Relaxed surfaces of LaCoNi4 (Cmmm)

Miller indices refer to the conventional cell with roughly a = 5.0 Å, b = 8.5 Å, c = 4.0 Å. A slab's termination, or an adsorbate's site, needn't be the most stable one. Unless it was free, the lattice is the bulk crystal's, which may come from another functional.

A (001) slab (3 Co, 3 La and 12 Ni atoms, net moment 9.8 μB), relaxed in r2SCAN with the first 9 atoms held:
18
Lattice="4.9255 0 0 -2.2588 4.377 0 0 0 25.5349" pbc="T T F"
Co 1.333 2.189 6.547
Ni 2.463 0 6.673
Ni -1.129 2.189 6.673
La 0 0 8.449
Ni 2.491 1.483 8.576
Ni 0.176 2.894 8.576
Ni 2.463 0 10.528
Ni -1.129 2.189 10.528
Co 1.333 2.189 10.528
La 0 0 12.507
Ni 2.486 1.486 12.508
Ni 0.18 2.891 12.508
Ni 2.463 0 14.479
Ni -1.129 2.189 14.479
Co 1.333 2.189 14.469
Ni 2.478 1.491 16.36
Ni 0.188 2.886 16.36
La 0 0 16.641

A (001) slab with H added as an adsorbate (9 Co, 1 H, 9 La and 36 Ni atoms, net moment 29.7 μB), relaxed in r2SCAN with the first 27 atoms held:
55
Lattice="-7.1843 4.377 0 -0.4079 -8.7541 0 0 0 25.5349" pbc="T T F"
Co -6.259 -2.189 6.547
Co -1.333 -2.189 6.547
Co -3.592 2.189 6.547
Ni -1.537 -6.566 6.673
Ni -5.129 -4.377 6.673
Ni -0.204 -4.377 6.673
Ni -3.796 -2.189 6.673
Ni -2.463 0 6.673
Ni -6.055 2.189 6.673
La -2.667 -4.377 8.449
La -4.926 0 8.449
La 0 0 8.449
Ni -5.101 -2.894 8.576
Ni -0.176 -2.894 8.576
Ni -7.417 -1.483 8.576
Ni -2.491 -1.483 8.576
Ni -2.434 1.483 8.576
Ni -4.75 2.894 8.576
Ni -1.537 -6.566 10.528
Ni -5.129 -4.377 10.528
Ni -0.204 -4.377 10.528
Co -6.259 -2.189 10.528
Ni -3.796 -2.189 10.528
Co -1.333 -2.189 10.528
Ni -2.463 0 10.528
Ni -6.055 2.189 10.528
Co -3.592 2.189 10.528
La -2.661 -4.368 12.501
Ni -5.103 -2.901 12.51
Ni -0.17 -2.889 12.511
Ni -7.422 -1.488 12.51
Ni -2.489 -1.475 12.511
La -4.931 -0.009 12.501
La 0 0 12.532
Ni -2.435 1.484 12.505
Ni -4.749 2.893 12.505
Co -3.999 -6.565 14.443
Ni -1.543 -6.549 14.493
Ni -5.113 -4.375 14.493
Co -6.277 -2.219 14.47
Ni -3.797 -2.187 14.48
Co -1.313 -2.156 14.469
Ni -7.386 0 14.48
Ni -2.481 -0.001 14.495
Ni -6.047 2.172 14.495
Ni -2.897 -7.229 16.395
Ni -5.096 -5.889 16.395
Ni -5.119 -2.88 16.367
Ni -0.201 -2.885 16.367
Ni -7.396 -1.493 16.367
Ni -2.472 -1.501 16.367
La -7.591 -4.375 16.638
La -2.653 -4.355 16.627
La -4.937 -0.019 16.621
H -3.593 2.187 17.476

A (001) slab with H added as an adsorbate (9 Co, 1 H, 9 La and 36 Ni atoms, net moment 29.7 μB), relaxed in r2SCAN with the first 27 atoms held:
55
Lattice="-7.1843 4.377 0 -0.4079 -8.7541 0 0 0 25.5349" pbc="T T F"
Co -6.259 -2.189 6.547
Co -1.333 -2.189 6.547
Co -3.592 2.189 6.547
Ni -1.537 -6.566 6.673
Ni -5.129 -4.377 6.673
Ni -0.204 -4.377 6.673
Ni -3.796 -2.189 6.673
Ni -2.463 0 6.673
Ni -6.055 2.189 6.673
La -2.667 -4.377 8.449
La -4.926 0 8.449
La 0 0 8.449
Ni -5.101 -2.894 8.576
Ni -0.176 -2.894 8.576
Ni -7.417 -1.483 8.576
Ni -2.491 -1.483 8.576
Ni -2.434 1.483 8.576
Ni -4.75 2.894 8.576
Ni -1.537 -6.566 10.528
Ni -5.129 -4.377 10.528
Ni -0.204 -4.377 10.528
Co -6.259 -2.189 10.528
Ni -3.796 -2.189 10.528
Co -1.333 -2.189 10.528
Ni -2.463 0 10.528
Ni -6.055 2.189 10.528
Co -3.592 2.189 10.528
La -0.408 -8.75 12.509
Ni -2.848 -7.263 12.51
Ni -5.139 -5.849 12.503
La -2.667 -4.377 12.509
Ni -5.106 -2.901 12.513
Ni -0.194 -2.904 12.503
Ni -7.412 -1.476 12.513
Ni -2.486 -1.49 12.51
La -4.926 -0.003 12.509
Ni -6.055 2.188 14.413
Ni -1.545 -6.544 14.478
Ni -5.113 -4.389 14.505
Ni -0.22 -4.364 14.505
Co -6.259 -2.188 14.471
Ni -3.789 -2.208 14.478
Co -1.325 -2.188 14.486
Ni -2.463 0.001 14.475
Co -3.601 2.19 14.486
Ni -2.849 -7.249 16.363
Ni -5.103 -2.859 16.366
Ni -7.415 -1.516 16.366
Ni -2.485 -1.502 16.364
Ni -7.26 1.59 16.389
Ni -4.85 2.788 16.389
La -0.418 -8.71 16.632
La -2.666 -4.376 16.618
La -4.915 -0.043 16.633
H -6.055 2.189 17.427

A (001) slab with H added as an adsorbate (9 Co, 1 H, 9 La and 36 Ni atoms, net moment 29.6 μB), relaxed in r2SCAN with the first 27 atoms held:
55
Lattice="-7.1843 4.377 0 -0.4079 -8.7541 0 0 0 25.5349" pbc="T T F"
La -2.667 -4.377 6.397
La -4.926 0 6.397
La 0 0 6.397
Ni -5.109 -2.889 6.675
Ni -0.183 -2.889 6.675
Ni -7.409 -1.488 6.675
Ni -2.483 -1.488 6.675
Ni -2.442 1.488 6.675
Ni -4.742 2.889 6.675
Ni -1.537 -6.566 8.559
Ni -5.129 -4.377 8.559
Ni -0.204 -4.377 8.559
Co -6.259 -2.189 8.561
Ni -3.796 -2.189 8.559
Co -1.333 -2.189 8.561
Ni -2.463 0 8.559
Ni -6.055 2.189 8.559
Co -3.592 2.189 8.561
La -2.667 -4.377 10.528
Ni -5.117 -2.884 10.528
Ni -0.191 -2.884 10.528
Ni -7.401 -1.493 10.528
Ni -2.475 -1.493 10.528
La -4.926 0 10.528
La 0 0 10.528
Ni -2.45 1.493 10.528
Ni -4.734 2.884 10.528
Co -3.994 -6.553 12.515
Ni -1.538 -6.561 12.51
Ni -5.133 -4.379 12.51
Co -6.267 -2.199 12.515
Ni -3.802 -2.165 12.509
Co -1.333 -2.189 12.519
Ni -7.369 0.004 12.506
Ni -2.486 -0.005 12.509
Ni -6.049 2.17 12.506
Ni -2.855 -7.251 14.462
Ni -5.125 -2.892 14.462
Ni -0.155 -2.906 14.455
Ni -7.41 -1.471 14.473
Ni -2.471 -1.495 14.464
Ni -4.758 2.882 14.473
La -2.667 -4.352 14.576
La -4.916 -0.006 14.584
La -0.022 -0.012 14.576
Ni -1.546 -6.547 16.359
Ni -5.15 -4.378 16.359
Ni -0.222 -4.375 16.399
Ni -3.804 -2.201 16.361
Ni -2.456 0.013 16.361
Ni -6.065 2.204 16.399
Co -4.001 -6.56 16.47
Co -6.264 -2.19 16.47
Co -1.36 -2.173 16.514
H -7.197 1.384 17.345
